Relaxed crystal structures

Cs2SrH4 (I4/mmm), relaxed in r2SCAN+rVV10:
{"group": "I4/mmm", "cell": {"a": 4.778, "c": 15.642}, "sites": [["Cs", "4e", 0, 0, 0.352], ["Sr", "2a", 0, 0, 0], ["H", "4c", 0, 0.5, 0], ["H", "4e", 0, 0, 0.1577]]}

Cs2BaH4 (P42/ncm), relaxed in r2SCAN+rVV10:
{"group": "P4_2/ncm", "origin": 2, "cell": {"a": 7.222, "c": 15.68}, "sites": [["Cs", "8i", 0.0109, 0.0109, 0.353], ["Ba", "4d", 0, 0, 0], ["H", "4a", 0.75, 0.25, 0], ["H", "4e", 0.25, 0.25, 0.0209], ["H", "8i", -0.0394, -0.0394, 0.1665]]}

K2CaH4 (I4/mmm), relaxed in r2SCAN+rVV10:
{"group": "I4/mmm", "cell": {"a": 4.375, "c": 14.07}, "sites": [["K", "4e", 0, 0, 0.3515], ["Ca", "2a", 0, 0, 0], ["H", "4c", 0, 0.5, 0], ["H", "4e", 0, 0, 0.1623]]}

Na2MgH4 (Cmce), relaxed in r2SCAN+rVV10:
{"group": "Cmce", "cell": {"a": 12.248, "b": 5.24, "c": 5.24}, "sites": [["Na", "8d", 0.3484, 0, 0], ["Mg", "4a", 0, 0, 0], ["H", "8d", 0.1634, 0, 0], ["H", "8f", 0, 0.1928, 0.3072]]}

Cs2MgH4 (C2/m), relaxed in r2SCAN+rVV10:
{"group": "C2/m", "cell": {"a": 13.631, "b": 6.439, "c": 8.585, "beta": 122.29}, "sites": [["Cs", "4i", 0.5462, 0, 0.2611], ["Cs", "4i", 0.8504, 0, 0.2412], ["Mg", "4i", 0.1811, 0, 0.2095], ["H", "4i", 0.3429, 0, 0.326], ["H", "4i", 0.1324, 0, 0.3759], ["H", "8j", 0.1356, 0.2357, 0.0651]]}

Cs2MgH4 (C2/m), relaxed in r2SCAN:
{"group": "C2/m", "cell": {"a": 13.818, "b": 6.507, "c": 8.606, "beta": 120.96}, "sites": [["Cs", "4i", 0.5411, 0, 0.2576], ["Cs", "4i", 0.8464, 0, 0.2386], ["Mg", "4i", 0.1798, 0, 0.2121], ["H", "4i", 0.338, 0, 0.3286], ["H", "4i", 0.1247, 0, 0.3702], ["H", "8j", 0.1371, 0.2342, 0.0699]]}

Rb2MgH4 (Pnma), relaxed in r2SCAN+rVV10:
{"group": "Pnma", "cell": {"a": 8.09, "b": 6.245, "c": 11.012}, "sites": [["Rb", "4c", 0.6525, 0.25, 0.4128], ["Rb", "4c", 0.9897, 0.25, 0.6973], ["Mg", "4c", 0.2245, 0.25, 0.4208], ["H", "4c", -0.0018, 0.25, 0.4172], ["H", "4c", 0.3119, 0.25, 0.5759], ["H", "8d", 0.3087, 0.0107, 0.3464]]}

Cs2BeH4 (C2/m), relaxed in r2SCAN+rVV10:
{"group": "C2/m", "cell": {"a": 13.179, "b": 5.961, "c": 8.137, "beta": 122.76}, "sites": [["Cs", "4i", 0.5618, 0, 0.2786], ["Cs", "4i", 0.8466, 0, 0.2342], ["Be", "4i", 0.1884, 0, 0.2046], ["H", "4i", 0.3209, 0, 0.286], ["H", "4i", 0.1643, 0, 0.3622], ["H", "8j", 0.1402, 0.2009, 0.0831]]}

Cs2MgH4 (Pnma), relaxed in r2SCAN+rVV10:
{"group": "Pnma", "cell": {"a": 11.311, "b": 9.208, "c": 6.552}, "sites": [["Cs", "4a", 0, 0, 0], ["Cs", "4c", 0.3027, 0.25, 1.0017], ["Mg", "4c", 0.1457, 0.25, 0.4917], ["H", "4c", 0.0557, 0.25, 0.726], ["H", "4c", 0.5442, 0.25, 0.2275], ["H", "8d", 0.2401, 0.0869, 0.4754]]}

Fr2MgH4 (C2/m), relaxed in r2SCAN+rVV10:
{"group": "C2/m", "cell": {"a": 13.921, "b": 6.55, "c": 8.734, "beta": 122.58}, "sites": [["Fr", "4i", 0.548, 0, 0.2661], ["Fr", "4i", 0.8479, 0, 0.2402], ["Mg", "4i", 0.1793, 0, 0.2062], ["H", "4i", 0.3381, 0, 0.3164], ["H", "4i", 0.1359, 0, 0.3747], ["H", "8j", 0.1338, 0.2327, 0.0646]]}
